Relaxed surfaces of CaNb2O6 (Pnma)

Miller indices refer to the conventional cell with roughly a = 11.1 Å, b = 7.5 Å, c = 5.4 Å. A slab's termination, or an adsorbate's site, needn't be the most stable one. Unless it was free, the lattice is the bulk crystal's, which may come from another functional.

A (201) slab (12 Ca, 24 Nb and 72 O atoms), relaxed in r2SCAN:
108
Lattice="7.4866 0 0 0 15.4594 0 0 0 26.2182" pbc="T T F"
O 1.872 1.496 7.407
O 5.615 12.875 7.539
O 0.283 14.573 7.511
O 3.46 14.573 7.511
O 5.615 0.892 7.765
Nb 0.078 0.859 8.043
Nb 3.665 0.859 8.043
Ca 1.872 4.07 8.051
O 1.872 12.46 8.291
Nb 3.851 12.686 8.33
Nb 7.379 12.686 8.33
O 0.468 5.894 8.446
O 3.275 5.894 8.446
O 3.983 10.855 8.478
O 7.247 10.855 8.478
O 3.883 2.917 8.558
O 7.347 2.917 8.558
Ca 5.615 9.329 9.29
Ca 1.872 10.149 9.473
O 5.615 6.86 9.82
O 0.256 0.672 9.861
O 3.487 0.672 9.861
O 4.204 13.296 10.041
O 7.026 13.296 10.041
Nb 0.066 6.501 10.057
Nb 3.678 6.501 10.057
O 0.295 8.45 10.106
O 3.448 8.45 10.106
O 1.872 3.171 10.249
Nb 3.825 2.947 10.457
Nb 7.404 2.947 10.457
O 5.615 2.171 10.724
Ca 5.615 15.245 10.797
O 4.224 4.681 10.94
O 7.006 4.681 10.94
O 1.872 6.193 10.857
O 0.482 10.835 11.392
O 3.262 10.835 11.392
O 1.872 13.271 11.515
O 5.615 9.396 11.565
Ca 1.872 0.218 11.683
Nb 0.072 12.558 11.904
Nb 3.671 12.558 11.904
Nb 3.796 8.942 12.195
Nb 7.434 8.942 12.195
O 5.615 12.294 12.174
O 0.415 2.142 12.268
O 3.329 2.142 12.268
O 4.07 7.115 12.341
O 7.16 7.115 12.341
O 4.047 14.683 12.423
O 7.183 14.683 12.423
O 1.872 8.713 12.53
Ca 5.615 5.421 12.985
Ca 1.872 6.328 13.233
O 5.615 3.036 13.688
O 0.304 12.525 13.795
O 3.44 12.525 13.795
O 0.326 4.634 13.877
O 3.417 4.634 13.877
Nb 0.053 2.807 14.023
Nb 3.69 2.807 14.023
O 4.158 9.607 13.951
O 7.072 9.607 13.951
O 1.872 14.915 14.044
Nb 3.816 14.65 14.314
Nb 7.414 14.65 14.314
Ca 5.615 11.532 14.535
O 1.872 2.354 14.653
O 5.615 13.937 14.704
O 4.225 0.914 14.826
O 7.005 0.914 14.826
O 0.481 7.069 15.279
O 3.262 7.069 15.279
O 5.615 5.556 15.361
Ca 1.872 11.964 15.421
O 1.872 9.578 15.494
Nb 0.082 8.803 15.761
Nb 3.661 8.803 15.761
O 5.615 8.578 15.969
O 4.039 3.299 16.112
O 7.191 3.299 16.112
Nb 3.809 5.248 16.161
Nb 7.421 5.248 16.161
O 0.461 13.912 16.178
O 3.283 13.912 16.178
O 1.872 4.89 16.398
O 4 11.077 16.357
O 7.23 11.077 16.357
Ca 5.615 1.6 16.745
Ca 1.872 2.42 16.928
O 0.24 0.894 17.74
O 3.504 0.894 17.74
O 0.14 8.832 17.66
O 3.604 8.832 17.66
O 4.212 5.855 17.772
O 7.018 5.855 17.772
Nb 0.107 14.523 17.888
Nb 3.636 14.523 17.888
O 5.615 14.749 17.927
Ca 5.615 7.68 18.168
Nb 3.822 10.89 18.175
Nb 7.408 10.89 18.175
O 1.872 10.857 18.453
O 4.026 12.635 18.707
O 7.204 12.635 18.707
O 1.872 14.334 18.68
O 5.615 10.253 18.811

A (010) slab (8 Ca, 16 Nb and 48 O atoms), relaxed in r2SCAN:
72
Lattice="5.3552 0 0 0 11.1482 0 0 0 29.9931" pbc="T T F"
O 4.432 4.247 7.334
O 4.934 7.25 7.398
Ca 3.016 6.034 7.567
O 1.019 2.497 8.648
O 2.04 8.02 8.688
Nb 5.192 3.966 8.916
O 1.266 5.37 8.88
O 1.592 10.904 8.932
Nb 0.178 7.183 9.075
Nb 2.822 9.569 9.537
Nb 2.426 1.499 9.598
O 4.177 5.824 9.551
O 3.89 0.198 9.681
O 3.555 3.036 9.676
O 4.65 8.811 9.71
O 0.367 3.942 11.142
Ca 2.499 5.103 11.075
O 0.92 6.956 11.152
O 1.729 1.337 11.26
O 2.251 9.5 11.254
Ca 0.138 10.667 11.274
O 3.385 3.181 12.606
O 4.593 8.772 12.614
O 4.141 5.834 12.702
O 3.872 0.255 12.824
Nb 0.206 7.146 12.829
Nb 5.245 3.985 12.916
Nb 2.545 1.609 13.254
O 1.227 5.312 13.347
Nb 2.873 9.585 13.383
O 1.446 10.881 13.485
O 0.71 2.379 13.556
O 1.937 7.954 13.584
O 4.468 4.227 14.925
Ca 2.872 6.043 14.893
O 3.018 1.626 15.04
O 5.015 7.2 14.953
Ca 5.161 0.469 15.1
O 3.565 9.801 15.068
O 0.741 2.38 16.409
O 1.967 7.953 16.438
O 1.232 5.307 16.508
Nb 5.159 4.011 16.61
O 1.451 10.887 16.646
Nb 0.132 7.183 16.739
Nb 2.788 9.559 17.077
Nb 2.471 1.572 17.164
O 4.16 5.829 17.169
O 3.891 0.26 17.291
O 3.44 3.198 17.379
O 4.647 8.755 17.387
O 0.426 3.926 18.74
Ca 2.539 5.093 18.719
O 0.949 6.911 18.733
O 1.757 1.382 18.841
O 2.31 9.516 18.851
Ca 0.178 10.677 18.919
O 3.383 3.237 20.283
O 4.143 5.772 20.312
O 4.478 8.61 20.317
O 3.856 0.25 20.442
Nb 0.251 7.073 20.395
Nb 5.211 3.995 20.456
Nb 2.499 1.609 20.918
O 1.085 5.33 21.061
Nb 2.841 9.54 21.077
O 1.412 10.944 21.113
O 0.638 2.446 21.305
O 1.659 8.071 21.345
Ca 5.017 0.46 22.427
O 3.099 1.676 22.596
O 3.601 9.821 22.659

A (101) slab (12 Ca, 24 Nb and 72 O atoms), relaxed in r2SCAN:
108
Lattice="7.4866 0 0 0 12.3677 0 0 0 29.4853" pbc="T T F"
O 0.434 4.764 7.909
O 3.309 4.764 7.909
Ca 1.872 9.079 7.975
Ca 1.872 2.976 8.136
O 1.872 0.363 8.257
O 0.304 7.688 8.669
O 3.439 7.688 8.669
O 5.615 12.204 8.815
O 3.896 2.01 8.964
O 7.334 2.01 8.964
O 0.368 10.487 8.957
O 3.375 10.487 8.957
Nb 0.069 12.33 9.088
Nb 3.674 12.33 9.088
Nb 0.058 5.868 9.244
Nb 3.686 5.868 9.244
O 5.615 5.956 9.213
O 5.615 9.134 9.737
O 1.872 5.777 10.117
Nb 3.854 8.863 10.416
Nb 7.376 8.863 10.416
O 1.872 2.693 10.505
O 1.872 8.895 10.592
Nb 3.822 2.604 10.797
Nb 7.408 2.604 10.797
O 4.158 4.388 10.759
O 7.072 4.388 10.759
O 0.259 0.241 10.877
O 3.484 0.241 10.877
O 4.022 7.206 11.225
O 7.208 7.206 11.225
O 5.615 1.931 11.265
O 4.181 9.998 11.931
O 7.049 9.998 11.931
Ca 5.615 11.999 12.07
Ca 5.615 5.739 12.264
Ca 1.872 6.695 12.27
Ca 1.872 0.325 12.784
O 0.431 2.385 12.752
O 3.313 2.385 12.752
O 1.872 10.382 13.354
O 0.321 5.3 13.517
O 3.422 5.3 13.517
O 5.615 3.706 13.775
O 4.037 12.017 13.774
O 7.193 12.017 13.774
Nb 0.062 9.838 13.88
Nb 3.682 9.838 13.88
O 0.472 8.008 13.965
O 3.272 8.008 13.965
Nb 0.049 3.533 14.215
Nb 3.695 3.533 14.215
O 5.615 9.647 14.266
O 5.615 6.634 14.532
O 1.872 3.415 14.953
O 1.872 0.402 15.22
Nb 3.792 6.516 15.27
Nb 7.438 6.516 15.27
O 4.215 2.041 15.52
O 7.015 2.041 15.52
Nb 3.805 0.211 15.605
Nb 7.425 0.211 15.605
O 1.872 6.343 15.71
O 0.294 10.399 15.712
O 3.45 10.399 15.712
O 4.065 4.749 15.968
O 7.165 4.749 15.968
O 5.615 12.035 16.132
O 4.174 7.664 16.733
O 7.056 7.664 16.733
Ca 5.615 9.724 16.701
Ca 5.615 3.354 17.215
Ca 1.872 4.31 17.221
Ca 1.872 10.418 17.415
O 0.438 0.051 17.554
O 3.306 0.051 17.554
O 1.872 8.118 18.22
O 0.279 2.843 18.26
O 3.465 2.843 18.26
O 4.002 9.808 18.609
O 7.228 9.808 18.609
O 0.414 5.66 18.726
O 3.329 5.66 18.726
Nb 0.078 7.445 18.689
Nb 3.665 7.445 18.689
O 5.615 1.154 18.894
O 5.615 7.356 18.98
Nb 0.111 1.186 19.069
Nb 3.633 1.186 19.069
O 5.615 4.272 19.368
O 1.872 0.915 19.749
Nb 3.801 4.181 20.242
Nb 7.429 4.181 20.242
O 1.872 4.093 20.272
Nb 3.812 10.086 20.397
Nb 7.418 10.086 20.397
O 0.152 8.039 20.522
O 3.591 8.039 20.522
O 4.112 11.93 20.528
O 7.118 11.93 20.528
O 1.872 10.212 20.67
O 4.048 2.361 20.816
O 7.182 2.361 20.816
O 5.615 9.686 21.229
Ca 5.615 7.073 21.349
Ca 5.615 0.97 21.51
O 4.177 5.285 21.576
O 7.053 5.285 21.576

A (110) slab (8 Ca, 16 Nb and 48 O atoms), relaxed in r2SCAN:
72
Lattice="5.3552 0 0 0 13.4287 0 0 0 27.6322" pbc="T T F"
O 0.052 3.773 7.251
O 1.699 10.915 7.903
O 3.472 0.273 8.258
O 1.006 6.732 8.372
O 4.399 8.897 8.37
O 0.834 1.34 8.796
Nb 5.163 2.979 8.751
Nb 2.87 9.993 8.883
Ca 0.034 12.548 8.857
O 3.262 2.904 9.157
Ca 2.391 5.243 9.493
Nb 0.151 7.77 9.507
Nb 2.647 1.057 9.625
O 1.845 8.849 9.918
O 3.73 11.254 9.913
O 0.388 4.212 10.03
O 4.109 6.633 10.226
O 1.585 12.901 10.506
O 3.959 0.381 10.899
O 1.196 6.574 11.089
O 4.95 9.066 11.334
O 1.782 2.077 11.446
O 3.388 4.413 11.594
Nb 5.133 5.467 11.731
Nb 2.907 12.144 11.726
Ca 2.86 8.051 12.02
O 2.013 10.494 12.115
O 4.72 11.704 12.426
Ca 0.227 0.627 12.578
Nb 2.444 3.212 12.72
Nb 0.166 10.006 12.811
O 0.711 4.271 12.864
O 4.465 6.616 13.012
O 2.37 13.113 13.193
O 3.903 2.142 13.417
O 1.213 8.405 13.685
O 4.142 9.197 13.947
O 1.452 2.032 14.215
O 2.985 4.489 14.439
O 0.89 10.987 14.62
Nb 5.189 7.597 14.821
O 4.644 13.332 14.768
Nb 2.911 0.962 14.913
Ca 5.128 3.547 15.055
O 0.635 5.898 15.207
O 3.343 7.109 15.518
Ca 2.495 9.551 15.612
Nb 2.448 5.458 15.906
Nb 0.223 12.135 15.901
O 1.967 13.189 16.038
O 3.573 2.097 16.186
O 0.405 8.536 16.299
O 4.159 11.028 16.544
O 1.396 3.792 16.733
O 3.77 4.701 17.127
O 1.246 10.97 17.407
O 4.967 13.391 17.603
O 1.626 6.349 17.72
O 3.51 8.753 17.715
Nb 2.708 3.117 18.008
Nb 5.204 9.833 18.125
Ca 2.964 12.36 18.139
O 2.093 1.27 18.475
Nb 2.485 7.609 18.749
O 4.521 2.834 18.836
Ca 5.321 5.054 18.776
Nb 0.192 1.195 18.881
O 0.957 8.705 19.263
O 4.349 10.87 19.26
O 1.883 3.901 19.374
O 3.656 6.688 19.729
O 5.303 0.401 20.382
